Relaxed point defects in TaNBrCl (C2/m)

Each is one defect in a periodic cell, named by the atoms that it adds and removes. Nearby atoms may have rearranged, and its site needn't be the most stable one. Unless it was free, the lattice is the bulk crystal's, which may come from another functional.

Br in place of one Ta atom (Br13Cl12N12Ta11, charge -2), loosely relaxed in r2SCAN+rVV10:
48
Lattice="2.6197 5.98 7.512 -2.6197 5.98 -7.512 -11.8719 0 -0.0734" pbc="T T T"
N -6.423 6.062 -7.331
Ta -12.479 5.876 -6.857
Br -3.182 6.109 -5.822
Cl -5.893 4.061 -4.751
Cl -6.074 8.117 -4.82
Cl -11.874 5.917 -4.639
Cl -8.429 5.544 -3.111
Cl -2.58 4.039 -2.9
Cl -2.379 8.219 -2.792
Br -4.997 6.424 -1.944
Br -5.479 2.044 -1.727
Br -11.398 3.93 -1.686
Br -5.416 10.07 -1.654
Br -11.263 7.878 -1.646
Br -7.393 5.202 -1.094
Ta -2.01 4.08 -0.683
Ta -8.126 1.832 -0.622
Ta -1.862 8.089 -0.55
Ta -8.015 9.815 -0.58
N -8.398 3.881 -0.403
N -2.139 2.073 -0.304
N -2.047 6.05 -0.299
N -2.06 10.073 -0.224
N -8.077 7.965 -0.139
N -3.826 4.073 0.063
N -3.696 8.078 0.208
N -9.797 1.897 0.258
N -9.807 9.916 0.254
Ta -3.958 2.091 0.45
Ta -3.901 6.094 0.423
N -10.084 5.932 0.494
Ta -3.878 10.047 0.547
Ta -10.064 4.126 0.669
Ta -9.757 7.848 0.655
Br -6.33 5.783 1.406
Br -6.501 2.031 1.524
Br -6.378 9.908 1.604
Br -0.677 3.932 1.693
Br -0.546 8.081 1.716
Cl -3.339 6.064 2.684
Cl -9.249 3.911 2.821
Cl -9.193 7.968 2.9
Cl -6.014 7.745 4.637
Cl -5.938 3.888 4.686
Cl 0.029 6.028 4.673
Br -8.761 5.91 5.859
Ta 0.623 6.076 6.889
N -5.479 5.889 7.309

Br in place of one Ta atom (Br13Cl12N12Ta11, charge -4), loosely relaxed in r2SCAN+rVV10:
48
Lattice="2.6197 5.98 7.512 -2.6197 5.98 -7.512 -11.8719 0 -0.0734" pbc="T T T"
N -6.411 6.013 -7.272
Ta -12.387 5.91 -6.839
Br -3.183 6.038 -5.791
Cl -5.931 8.143 -4.815
Cl -5.952 4.02 -4.703
Cl -11.864 5.939 -4.595
Cl -8.518 6.586 -3.739
Cl -2.534 4.008 -2.821
Cl -2.481 8.096 -2.755
Br -8.226 5.139 -2.039
Br -5.117 6.134 -1.778
Br -5.415 1.974 -1.73
Br -11.374 3.902 -1.655
Br -11.308 7.929 -1.642
Br -5.39 10.004 -1.63
Ta -8.102 1.973 -0.612
Ta -1.958 4.066 -0.584
Ta -1.922 7.978 -0.511
Ta -8.008 9.823 -0.541
N -2.104 2.018 -0.277
N -8.178 3.89 -0.269
N -2.05 6.01 -0.226
N -8.088 7.957 -0.222
N -2.081 10.006 -0.187
N -3.789 4.025 0.134
N -3.744 8.013 0.243
N -9.822 1.91 0.275
N -9.781 9.923 0.295
Ta -3.915 2.05 0.484
N -10.096 5.917 0.465
Ta -4.031 6.012 0.486
Ta -9.85 4.075 0.646
Ta -9.758 7.786 0.609
Ta -3.889 9.985 0.575
Br -6.419 2.245 1.456
Br -6.289 5.943 1.552
Br -6.398 9.862 1.637
Br -0.589 3.897 1.705
Br -0.543 8.072 1.732
Cl -3.218 5.979 2.711
Cl -9.201 3.911 2.875
Cl -9.188 7.933 2.872
Cl -5.92 4.039 4.721
Cl 0.055 5.964 4.718
Cl -6.007 7.714 4.662
Br -8.75 5.902 5.899
Ta 0.637 6.012 6.953
N -5.43 5.94 7.375

Br in place of one Ta atom (Br13Cl12N12Ta11, charge -1, atomic moments summing to 0.8 μB), loosely relaxed in r2SCAN+rVV10:
48
Lattice="2.6197 5.98 7.512 -2.6197 5.98 -7.512 -11.8719 0 -0.0734" pbc="T T T"
N -6.433 6.066 -7.344
Ta -12.497 5.874 -6.9
Br -3.164 6.109 -5.852
Cl -5.909 4.078 -4.762
Cl -6.049 8.105 -4.807
Cl -11.89 5.893 -4.69
Cl -8.394 5.585 -3.048
Cl -2.581 4.047 -2.901
Cl -2.415 8.185 -2.803
Br -4.984 6.374 -1.926
Br -5.489 2.102 -1.711
Br -11.386 3.885 -1.674
Br -11.275 7.869 -1.663
Br -5.426 10.043 -1.668
Br -7.405 5.299 -0.99
Ta -2.016 4.079 -0.693
Ta -8.082 1.832 -0.621
Ta -1.881 8.092 -0.566
Ta -8.01 9.81 -0.619
N -8.356 3.956 -0.363
N -2.138 2.077 -0.301
N -2.042 6.049 -0.291
N -8.135 7.913 -0.216
N -2.079 10.074 -0.249
N -3.816 4.077 0.095
N -3.701 8.073 0.216
N -9.754 1.92 0.269
N -9.762 9.905 0.258
Ta -3.95 2.097 0.47
N -10.072 5.88 0.494
Ta -3.87 6.091 0.469
Ta -3.893 10.05 0.542
Ta -9.815 7.796 0.63
Ta -10.093 4.039 0.701
Br -6.499 2.029 1.536
Br -6.323 5.834 1.47
Br -6.411 9.897 1.588
Br -0.658 3.967 1.712
Br -0.539 8.108 1.697
Cl -3.304 6.063 2.717
Cl -9.278 3.869 2.84
Cl -9.206 7.938 2.854
Cl -5.948 3.899 4.665
Cl 0.025 6.046 4.656
Cl -6.001 7.813 4.653
Br -8.745 5.906 5.848
Ta 0.604 6.077 6.872
N -5.472 5.895 7.252

Br in place of one Ta atom (Br13Cl12N12Ta11, charge -3, atomic moments summing to 0.8 μB), loosely relaxed in r2SCAN+rVV10:
48
Lattice="2.6197 5.98 7.512 -2.6197 5.98 -7.512 -11.8719 0 -0.0734" pbc="T T T"
N -6.413 6.004 -7.256
Ta -12.409 5.922 -6.856
Br -3.163 6.035 -5.805
Cl -5.947 4.001 -4.691
Cl -11.854 5.978 -4.623
Cl -8.373 6.592 -3.637
Cl -2.551 4.01 -2.839
Cl -2.522 8.07 -2.769
Br -8.155 5.147 -1.888
Br -5.193 6.118 -1.767
Br -5.414 1.969 -1.712
Br -11.365 3.909 -1.689
Br -11.324 7.953 -1.655
Br -5.404 9.999 -1.614
Ta -8.061 1.92 -0.619
Ta -1.985 4.057 -0.605
Ta -1.953 7.967 -0.53
Ta -7.994 9.832 -0.548
N -2.116 2.011 -0.289
N -8.131 3.908 -0.265
N -2.079 6.002 -0.244
N -8.097 7.96 -0.208
N -2.097 9.995 -0.192
N -3.8 4.018 0.142
N -9.785 1.928 0.227
N -3.766 7.999 0.248
N -9.781 9.945 0.277
N -10.088 5.935 0.441
Ta -3.908 2.036 0.5
Ta -4.021 6.001 0.532
Ta -9.86 4.1 0.61
Ta -9.772 7.838 0.604
Ta -3.894 9.979 0.59
Br -6.438 2.201 1.486
Br -6.304 5.925 1.564
Br -0.58 3.913 1.664
Br -0.555 8.039 1.713
Br -6.412 9.886 1.653
Cl -3.281 2.174 2.704
Cl -3.217 5.965 2.732
Cl -9.239 3.914 2.835
Cl -9.213 7.95 2.862
Cl -5.913 4.034 4.723
Cl 0.045 5.943 4.715
Cl -5.972 7.749 4.654
Br -8.751 5.917 5.881
Ta 0.629 5.998 6.943
N -5.425 5.94 7.36

Ta in place of one Cl atom (Br12Cl11N12Ta13, charge +2), relaxed in r2SCAN+rVV10:
48
Lattice="2.6197 5.98 7.512 -2.6197 5.98 -7.512 -11.8719 0 -0.0734" pbc="T T T"
N -6.511 5.935 -7.05
Ta -12.524 5.995 -7.063
Br -3.081 5.956 -5.888
Br -8.793 4.35 -5.065
Br -8.786 7.711 -5.048
Cl -11.906 6.012 -4.876
Cl -5.619 7.834 -4.575
Cl -5.664 4.101 -4.509
Ta -7.244 6.032 -3.955
Cl -2.809 3.987 -2.688
Cl -2.744 7.943 -2.708
Br -5.561 6.065 -2.016
Br -11.539 4.008 -1.81
Br -11.502 8.003 -1.814
Br -5.54 2.014 -1.381
Br -5.531 9.953 -1.35
Ta -8.177 1.944 -1.047
Ta -8.151 10.039 -1.03
Ta -7.94 5.982 -0.908
N -8.129 3.949 -0.722
N -8.11 8.029 -0.715
Ta -2.125 3.981 -0.51
Ta -2.066 7.899 -0.528
N -2.127 1.98 -0.165
N -9.746 5.99 -0.116
N -2.061 5.967 -0.079
N -2.128 9.93 -0.134
N -9.809 1.984 -0.017
N -9.781 9.994 0.012
Ta -9.891 4.018 0.268
Ta -9.851 7.97 0.289
N -3.872 7.91 0.442
N -3.883 4.026 0.517
Ta -3.88 1.97 0.668
Ta -3.84 9.893 0.725
Ta -3.724 5.956 0.993
Br -6.419 5.965 1.261
Br -0.411 3.927 1.601
Br -0.381 7.997 1.598
Cl -9.145 4.032 2.436
Cl -9.108 7.934 2.452
Cl -3.131 6.004 3.16
Cl -6.218 7.685 4.345
Cl -6.208 4.312 4.369
Cl -0.169 5.949 4.798
Br -8.924 5.969 5.79
Ta 0.504 5.957 6.971
N -5.458 5.997 7.069

Ta in place of one Cl atom (Br12Cl11N12Ta13, charge +4), relaxed in r2SCAN+rVV10:
48
Lattice="2.6197 5.98 7.512 -2.6197 5.98 -7.512 -11.8719 0 -0.0734" pbc="T T T"
N -6.462 5.98 -7.122
Ta -12.506 5.98 -7.028
Br -3.104 5.979 -5.92
Br -8.796 4.32 -5.002
Br -8.797 7.643 -5.004
Cl -11.921 5.981 -4.844
Cl -5.639 4.17 -4.568
Cl -5.64 7.789 -4.568
Ta -7.245 5.98 -3.946
Cl -2.749 4.028 -2.704
Cl -2.749 7.93 -2.704
Br -5.579 5.98 -2.014
Br -11.509 3.973 -1.812
Br -11.509 7.987 -1.812
Br -5.534 2.035 -1.376
Br -5.533 9.925 -1.377
Ta -8.166 1.934 -1.024
Ta -8.166 10.026 -1.024
Ta -7.958 5.98 -0.866
N -8.13 3.946 -0.682
N -8.13 8.014 -0.683
Ta -2.029 4.038 -0.55
Ta -2.029 7.921 -0.55
N -2.211 2.004 -0.217
N -2.212 9.956 -0.218
N -9.748 5.98 -0.074
N -2.128 5.98 -0.105
N -9.791 1.974 0.024
N -9.791 9.986 0.024
Ta -9.873 3.993 0.325
Ta -9.873 7.967 0.324
N -3.811 4.029 0.454
N -3.811 7.931 0.454
Ta -3.884 2.012 0.661
Ta -3.884 9.948 0.66
Ta -3.761 5.98 0.993
Br -6.413 5.98 1.29
Br -0.429 3.922 1.596
Br -0.429 8.038 1.595
Cl -9.147 4.031 2.481
Cl -9.147 7.93 2.481
Cl -3.13 5.98 3.133
Cl -6.216 4.287 4.377
Cl -6.216 7.673 4.377
Cl -0.136 5.98 4.769
Br -8.905 5.98 5.771
Ta 0.575 5.98 6.914
N -5.462 5.98 7.085

Ta in place of one Cl atom (Br12Cl11N12Ta13, charge +6), loosely relaxed in r2SCAN+rVV10:
48
Lattice="2.6197 5.98 7.512 -2.6197 5.98 -7.512 -11.8719 0 -0.0734" pbc="T T T"
Ta -12.582 5.956 -6.906
N -6.461 5.962 -6.535
Br -3.245 5.96 -5.735
Cl -11.989 6.036 -4.728
Ta -7.087 6.058 -4.734
Cl -6.03 8.198 -4.677
Cl -6.255 3.782 -4.596
Br -9.126 5.637 -2.957
Cl -1.96 3.993 -2.718
Cl -2.635 7.906 -2.706
Br -5.825 6.03 -2.354
Br -5.557 1.836 -1.663
Br -11.457 7.901 -1.612
Br -5.492 9.964 -1.64
Ta -8.191 1.941 -0.821
Ta -8.116 9.945 -0.689
Ta -8.025 5.915 -0.636
Ta -2.091 4.015 -0.499
Ta -1.992 7.921 -0.543
N -8.171 7.912 -0.361
N -2.46 1.971 -0.262
N -7.994 3.884 -0.221
N -2.421 9.932 -0.232
N -2.175 5.953 -0.118
N -9.834 2.016 0.217
N -9.736 5.845 0.25
N -3.961 4.091 0.257
N -9.807 9.927 0.276
Ta -4.213 2.188 0.409
N -3.907 7.837 0.366
Ta -4.198 9.706 0.466
Ta -9.911 7.922 0.611
Ta -9.646 3.912 0.848
Ta -3.835 5.973 0.996
Br -0.416 3.796 1.42
Br -6.384 5.993 1.487
Br -0.563 8.079 1.692
Br -6.585 10.003 1.656
Br -6.426 1.672 1.887
Cl -9.274 7.841 2.772
Cl -9.051 3.912 2.987
Cl -3.102 5.873 3.082
Cl -6.08 3.988 4.644
Cl -6.282 7.962 4.578
Cl -0.119 5.935 4.958
Br -8.979 5.966 5.974
Ta 0.534 5.93 7.132
N -5.602 5.973 7.16

Ta in place of one Cl atom (Br12Cl11N12Ta13, charge +3, atomic moments summing to 0.7 μB), loosely relaxed in r2SCAN+rVV10:
48
Lattice="2.6197 5.98 7.512 -2.6197 5.98 -7.512 -11.8719 0 -0.0734" pbc="T T T"
N -6.463 5.98 -7.098
Ta -12.505 5.98 -7.044
Br -3.104 5.98 -5.892
Br -8.803 4.301 -5.181
Br -8.803 7.659 -5.18
Cl -11.913 5.98 -4.859
Cl -5.694 4.101 -4.542
Cl -5.694 7.859 -4.541
Ta -7.289 5.98 -3.901
Cl -2.749 3.977 -2.698
Cl -2.748 7.981 -2.699
Br -5.539 5.98 -1.983
Br -11.505 3.976 -1.81
Br -11.505 7.983 -1.81
Br -5.523 2.017 -1.386
Br -5.524 9.943 -1.386
Ta -8.152 1.94 -1.017
Ta -8.152 10.02 -1.017
Ta -7.907 5.98 -0.871
N -8.107 3.947 -0.669
N -8.107 8.012 -0.669
Ta -2.044 4.018 -0.535
Ta -2.044 7.942 -0.535
N -2.209 2.003 -0.168
N -2.209 9.957 -0.169
N -9.735 5.98 -0.091
N -2.137 5.98 -0.125
N -9.784 1.978 0.018
N -9.784 9.982 0.018
Ta -9.858 4.011 0.309
Ta -9.858 7.949 0.308
N -3.821 4.026 0.442
N -3.821 7.934 0.442
Ta -3.912 2.014 0.707
Ta -3.912 9.946 0.707
Ta -3.777 5.98 0.96
Br -6.399 5.98 1.329
Br -0.423 3.941 1.591
Br -0.423 8.019 1.591
Cl -9.151 4.041 2.477
Cl -9.151 7.92 2.477
Cl -3.131 5.981 3.103
Cl -6.195 4.248 4.375
Cl -6.195 7.713 4.375
Cl -0.143 5.979 4.81
Br -8.905 5.98 5.784
Ta 0.558 5.98 6.97
N -5.464 5.98 7.075

Ta in place of one Cl atom (Br12Cl11N12Ta13, charge +1, atomic moments summing to 0.7 μB), loosely relaxed in r2SCAN+rVV10:
48
Lattice="2.6197 5.98 7.512 -2.6197 5.98 -7.512 -11.8719 0 -0.0734" pbc="T T T"
Ta -12.53 5.983 -7.071
N -6.551 5.975 -7.042
Br -3.078 5.978 -5.872
Br -8.801 4.289 -5.151
Br -8.796 7.681 -5.16
Cl -11.905 5.995 -4.88
Cl -5.678 7.87 -4.552
Cl -5.68 4.087 -4.541
Ta -7.287 5.984 -3.928
Cl -2.778 3.99 -2.701
Cl -2.773 7.967 -2.702
Br -5.553 5.986 -1.995
Br -11.505 3.989 -1.809
Br -11.502 7.984 -1.805
Br -5.531 2.008 -1.41
Br -5.533 9.951 -1.398
Ta -8.15 1.938 -1.023
Ta -8.147 10.026 -1.017
Ta -7.912 5.981 -0.87
N -8.104 3.945 -0.689
N -8.104 8.02 -0.684
Ta -2.121 4.008 -0.508
Ta -2.117 7.944 -0.508
N -2.084 2 -0.154
N -9.743 5.982 -0.103
N -2.03 5.979 -0.097
N -2.086 9.951 -0.142
N -9.793 1.979 -0.005
N -9.788 9.986 0.008
Ta -9.877 4.011 0.276
Ta -9.873 7.954 0.282
N -3.916 4.037 0.468
N -3.912 7.92 0.465
Ta -3.857 2.018 0.676
Ta -3.853 9.937 0.689
Ta -3.717 5.976 0.959
Br -6.414 5.98 1.303
Br -0.392 3.95 1.608
Br -0.39 8.002 1.61
Cl -9.135 4.024 2.45
Cl -9.132 7.935 2.456
Cl -3.134 5.974 3.136
Cl -6.192 4.265 4.373
Cl -6.191 7.694 4.367
Cl -0.173 5.968 4.809
Br -8.915 5.976 5.801
Ta 0.473 5.978 6.998
N -5.456 5.984 7.074

Ta in place of one Cl atom (Br12Cl11N12Ta13, charge +5, atomic moments summing to 0.8 μB), loosely relaxed in r2SCAN+rVV10:
48
Lattice="2.6197 5.98 7.512 -2.6197 5.98 -7.512 -11.8719 0 -0.0734" pbc="T T T"
Ta -12.486 5.994 -6.969
N -6.481 5.954 -6.988
Br -3.165 5.949 -5.898
Ta -7.37 6.057 -5.279
Cl -11.91 5.989 -4.779
Cl -5.967 4.074 -4.733
Cl -5.933 7.915 -4.653
Br -8.457 5.958 -2.837
Cl -2.507 7.734 -2.764
Cl -2.521 4.144 -2.749
Br -5.394 2.108 -1.651
Br -11.267 7.905 -1.659
Br -5.378 9.862 -1.691
Br -11.283 4.073 -1.638
Ta -8.025 1.993 -0.771
Ta -8.009 9.997 -0.749
Ta -1.814 4.041 -0.613
Ta -1.783 7.871 -0.636
N -2.219 9.906 -0.385
N -2.214 2.013 -0.34
Ta -7.916 5.991 -0.349
N -8.012 3.961 -0.218
N -7.999 8.016 -0.216
N -1.88 5.968 -0.062
N -9.74 1.993 0.158
N -9.729 9.986 0.161
N -3.705 4.132 0.315
N -3.719 7.788 0.29
Ta -3.937 2.22 0.442
N -9.623 5.992 0.409
Ta -3.932 9.667 0.385
Ta -9.81 3.925 0.676
Ta -9.798 8.059 0.683
Ta -3.528 5.957 1.018
Br -6.2 5.977 1.581
Br -6.461 1.956 1.717
Br -0.438 3.773 1.7
Br -0.428 8.169 1.688
Br -6.431 10.073 1.673
Cl -9.196 3.857 2.85
Cl -9.182 8.135 2.852
Cl -2.963 5.982 3.169
Cl -5.973 3.961 4.587
Cl -5.995 8.023 4.574
Cl -0.023 5.991 4.776
Br -8.844 5.982 5.849
Ta 0.617 5.969 6.936
N -5.446 5.997 7.159

Ta in place of one N atom (Br12Cl12N11Ta13, charge +2), loosely relaxed in r2SCAN+rVV10:
48
Lattice="2.6197 5.98 7.512 -2.6197 5.98 -7.512 -11.8719 0 -0.0734" pbc="T T T"
Ta -12.627 5.979 -7.205
Br -3.106 5.98 -5.916
Cl -11.879 5.979 -5.038
Cl -5.819 4.149 -4.503
Cl -5.82 7.808 -4.504
Cl -8.462 5.979 -2.829
Cl -2.547 3.972 -2.715
Cl -2.547 7.985 -2.715
Br -5.399 2.345 -1.746
Br -11.367 4.104 -1.666
Br -11.366 7.854 -1.666
Br -5.401 9.61 -1.747
Br -5.331 5.979 -1.555
Ta -8.111 2.012 -0.891
Ta -8.11 9.946 -0.892
Ta -7.893 5.979 -0.608
Ta -1.918 3.987 -0.517
Ta -1.919 7.972 -0.517
N -8.041 3.958 -0.323
N -8.04 8.001 -0.322
N -2.135 5.979 -0.218
N -2.139 1.984 -0.144
N -2.139 9.974 -0.144
N -9.816 2.001 0.005
N -9.816 9.957 0.006
N -9.652 5.979 0.285
N -3.716 4.002 0.448
N -3.717 7.957 0.448
Ta -9.816 3.983 0.55
Ta -9.815 7.976 0.55
Ta -3.88 5.979 0.677
Ta -3.778 2.148 0.855
Ta -3.778 9.81 0.856
Br -6.345 1.648 1.308
Br -6.344 10.312 1.307
Br -6.448 5.979 1.638
Br -0.432 4.017 1.71
Br -0.432 7.941 1.71
Cl -9.171 3.762 2.722
Cl -9.171 8.197 2.723
Cl -3.354 5.979 2.922
Cl -6.022 3.781 4.433
Cl -6.022 8.175 4.433
Cl -0.706 5.979 4.848
Br -9.032 5.98 5.646
Ta -2.339 5.978 6.737
N -5.561 5.979 6.864
Ta 0.391 5.979 6.963

Ta in place of one N atom (Br12Cl12N11Ta13, charge +4), loosely relaxed in r2SCAN+rVV10:
48
Lattice="2.6197 5.98 7.512 -2.6197 5.98 -7.512 -11.8719 0 -0.0734" pbc="T T T"
Ta -12.385 5.98 -6.937
Br -2.988 5.975 -5.96
Cl -11.756 5.982 -4.778
Cl -5.796 4.199 -4.651
Cl -5.795 7.756 -4.651
Cl -8.564 5.982 -2.863
Cl -2.629 3.865 -2.798
Cl -2.63 8.091 -2.796
Br -5.27 1.923 -1.781
Br -5.275 10.024 -1.772
Br -11.418 3.968 -1.705
Br -11.418 7.998 -1.704
Br -5.428 5.977 -1.63
Ta -8.07 2.091 -0.722
Ta -7.992 5.981 -0.661
Ta -8.068 9.87 -0.721
Ta -1.982 4.025 -0.628
Ta -1.982 7.932 -0.626
N -2.247 5.978 -0.441
N -2.244 1.762 -0.305
N -8.093 3.995 -0.286
N -8.091 7.966 -0.284
N -2.245 10.192 -0.304
N -9.795 2.002 0.15
N -9.782 5.981 0.194
N -9.794 9.959 0.152
N -3.722 3.946 0.376
N -3.722 8.009 0.379
Ta -9.919 4.007 0.584
Ta -4.01 5.977 0.581
Ta -9.917 7.956 0.585
Ta -3.818 2.039 0.724
Ta -3.819 9.915 0.724
Br -6.428 1.916 1.569
Br -0.566 3.971 1.618
Br -6.467 5.979 1.603
Br -0.564 7.984 1.619
Br -6.428 10.046 1.58
Cl -9.298 3.933 2.761
Cl -3.361 5.975 2.767
Cl -9.297 8.029 2.763
Cl -5.931 3.914 4.582
Cl 0.146 5.976 4.594
Cl -5.93 8.048 4.58
Br -8.552 5.98 5.616
Ta 1.037 5.977 6.673
N -5.345 5.981 7.204
Ta -3.24 5.979 7.289

Ta in place of one N atom (Br12Cl12N11Ta13, charge +6, atomic moments summing to 1.3 μB), loosely relaxed in r2SCAN+rVV10:
48
Lattice="2.6197 5.98 7.512 -2.6197 5.98 -7.512 -11.8719 0 -0.0734" pbc="T T T"
Ta -12.466 5.98 -6.916
Br -2.982 5.983 -5.976
Cl -11.764 5.975 -4.796
Cl -5.769 4.169 -4.621
Cl -5.799 7.764 -4.639
Cl -8.539 5.982 -2.863
Cl -2.635 3.837 -2.8
Cl -2.645 8.125 -2.798
Br -5.305 1.841 -1.666
Br -11.39 4.003 -1.718
Br -11.398 7.956 -1.718
Br -5.328 10.079 -1.663
Br -5.393 5.98 -1.596
Ta -8.118 2.13 -0.819
Ta -8.134 9.838 -0.844
Ta -1.936 4.06 -0.671
Ta -7.942 5.987 -0.679
Ta -1.94 7.908 -0.67
N -2.223 5.982 -0.447
N -2.303 1.701 -0.3
N -8.09 3.991 -0.329
N -8.09 7.981 -0.331
N -2.305 10.249 -0.291
Ta -5.989 11.942 -0.032
N -9.761 1.976 0.139
N -9.772 9.987 0.128
N -9.714 5.985 0.248
N -3.66 3.976 0.403
N -3.662 7.98 0.411
Ta -9.915 4.026 0.587
Ta -9.915 7.945 0.589
Ta -3.99 5.98 0.652
Ta -3.813 2.127 0.752
Ta -3.808 9.827 0.776
Br -6.452 1.936 1.63
Br -0.539 3.91 1.591
Br -6.439 5.984 1.614
Br -0.537 8.04 1.592
Br -6.436 10.038 1.669
Cl -9.285 3.912 2.747
Cl -9.281 8.062 2.747
Cl -3.31 5.971 2.811
Cl -6.003 3.884 4.487
Cl -5.978 8.073 4.506
Cl 0.097 5.968 4.556
Br -8.56 5.992 5.57
Ta 1.032 5.975 6.596
N -5.323 5.974 7.137

Ta in place of one N atom (Br12Cl12N11Ta13, charge -2, atomic moments summing to 1.4 μB), loosely relaxed in r2SCAN+rVV10:
48
Lattice="2.6197 5.98 7.512 -2.6197 5.98 -7.512 -11.8719 0 -0.0734" pbc="T T T"
Ta -12.448 5.978 -7.119
Br -3.091 5.979 -5.962
Cl -11.849 5.977 -4.893
Cl -5.948 4.276 -4.71
Cl -5.948 7.687 -4.708
Cl -8.511 5.976 -2.81
Cl -2.584 4.054 -2.741
Cl -2.585 7.903 -2.742
Br -5.4 2.419 -1.775
Br -5.398 9.543 -1.776
Br -11.382 4.06 -1.672
Br -11.382 7.894 -1.674
Br -5.356 5.981 -1.561
Ta -8.096 1.998 -0.665
Ta -8.096 9.958 -0.666
Ta -8.007 5.978 -0.556
Ta -1.988 3.942 -0.497
Ta -1.988 8.019 -0.499
N -7.987 3.986 -0.262
N -7.988 7.969 -0.263
N -2.102 1.983 -0.244
N -2.108 5.979 -0.165
N -2.101 9.977 -0.249
N -9.907 2.014 0.124
N -9.908 9.941 0.123
N -9.824 5.977 0.239
N -3.757 3.965 0.429
N -3.756 7.995 0.428
Ta -3.901 1.985 0.6
Ta -9.809 3.976 0.569
Ta -3.853 5.981 0.615
Ta -9.81 7.979 0.568
Ta -3.901 9.977 0.598
Br -6.454 1.947 1.536
Br -6.453 10.007 1.534
Br -0.487 3.952 1.714
Br -6.454 5.979 1.665
Br -0.487 8.009 1.712
Cl -9.246 3.889 2.801
Cl -9.246 8.067 2.799
Cl -3.327 5.981 2.928
Cl -5.952 3.883 4.595
Cl -0.319 5.983 4.559
Cl -5.952 8.072 4.596
Br -8.853 5.98 5.668
Ta -2.099 5.981 6.19
Ta 0.512 5.98 6.842
N -5.304 5.977 7.044

Ta in place of one N atom (Br12Cl12N11Ta13, charge +3, atomic moments summing to 0.7 μB), loosely relaxed in r2SCAN+rVV10:
48
Lattice="2.6197 5.98 7.512 -2.6197 5.98 -7.512 -11.8719 0 -0.0734" pbc="T T T"
Ta -12.402 5.979 -6.995
Br -3.026 5.979 -5.968
Cl -11.821 5.979 -4.805
Cl -5.791 4.182 -4.643
Cl -5.792 7.776 -4.643
Cl -8.538 5.979 -2.875
Cl -2.627 3.892 -2.793
Cl -2.627 8.065 -2.794
Br -5.322 2.003 -1.719
Br -11.401 3.997 -1.717
Br -11.401 7.962 -1.717
Br -5.322 9.954 -1.72
Br -5.406 5.979 -1.633
Ta -8.027 2.066 -0.743
Ta -7.969 5.979 -0.664
Ta -8.027 9.892 -0.743
Ta -1.988 3.994 -0.608
Ta -1.989 7.964 -0.608
N -2.242 5.979 -0.42
N -2.215 1.864 -0.315
N -8.07 3.985 -0.313
N -8.07 7.973 -0.312
N -2.215 10.094 -0.315
N -9.777 2 0.112
N -9.777 9.958 0.111
N -9.751 5.979 0.171
N -3.74 3.951 0.388
N -3.74 8.007 0.388
Ta -9.891 3.991 0.538
Ta -9.891 7.967 0.538
Ta -3.966 5.979 0.578
Ta -3.819 2.038 0.726
Ta -3.819 9.92 0.726
Br -6.434 1.923 1.615
Br -0.54 3.99 1.611
Br -6.463 5.979 1.591
Br -0.54 7.968 1.611
Br -6.433 10.036 1.615
Cl -9.291 3.928 2.732
Cl -9.291 8.031 2.732
Cl -3.336 5.979 2.783
Cl -5.928 3.972 4.568
Cl 0.06 5.979 4.629
Cl -5.928 7.984 4.568
Br -8.661 5.979 5.663
Ta 0.877 5.979 6.739
N -5.331 5.979 7.232
Ta -3.193 5.979 7.363

Ta in place of one N atom (Br12Cl12N11Ta13, charge +5, atomic moments summing to 0.8 μB), loosely relaxed in r2SCAN+rVV10:
48
Lattice="2.6197 5.98 7.512 -2.6197 5.98 -7.512 -11.8719 0 -0.0734" pbc="T T T"
Ta -12.411 5.981 -6.913
Br -2.966 5.979 -5.95
Cl -11.727 5.982 -4.78
Cl -5.758 4.193 -4.611
Cl -5.762 7.758 -4.613
Cl -8.568 5.982 -2.871
Cl -2.641 3.844 -2.785
Cl -2.639 8.11 -2.784
Br -5.292 1.888 -1.777
Br -5.287 10.066 -1.773
Br -11.415 3.974 -1.697
Br -11.415 7.989 -1.696
Br -5.421 5.98 -1.622
Ta -8.105 2.117 -0.783
Ta -8.104 9.846 -0.783
Ta -7.979 5.981 -0.679
Ta -1.987 4.03 -0.625
Ta -1.986 7.925 -0.624
N -2.26 5.977 -0.442
N -2.249 1.751 -0.288
N -8.103 3.994 -0.316
N -8.102 7.969 -0.315
N -2.247 10.203 -0.286
N -9.768 1.982 0.148
N -9.767 9.981 0.149
N -9.749 5.981 0.228
N -3.71 3.943 0.409
N -3.708 8.011 0.413
Ta -9.931 4.017 0.581
Ta -4.021 5.975 0.602
Ta -9.93 7.945 0.583
Ta -3.791 2.048 0.777
Ta -3.789 9.904 0.779
Br -6.419 1.919 1.555
Br -0.554 3.964 1.615
Br -6.473 5.98 1.6
Br -0.553 7.986 1.616
Br -6.416 10.044 1.558
Cl -9.3 3.918 2.748
Cl -9.298 8.045 2.749
Cl -3.366 5.976 2.78
Cl -5.974 3.882 4.532
Cl -5.976 8.079 4.532
Cl 0.137 5.976 4.591
Br -8.56 5.981 5.613
Ta 1.031 5.977 6.66
N -5.323 5.982 7.169
Ta -3.254 5.978 7.289
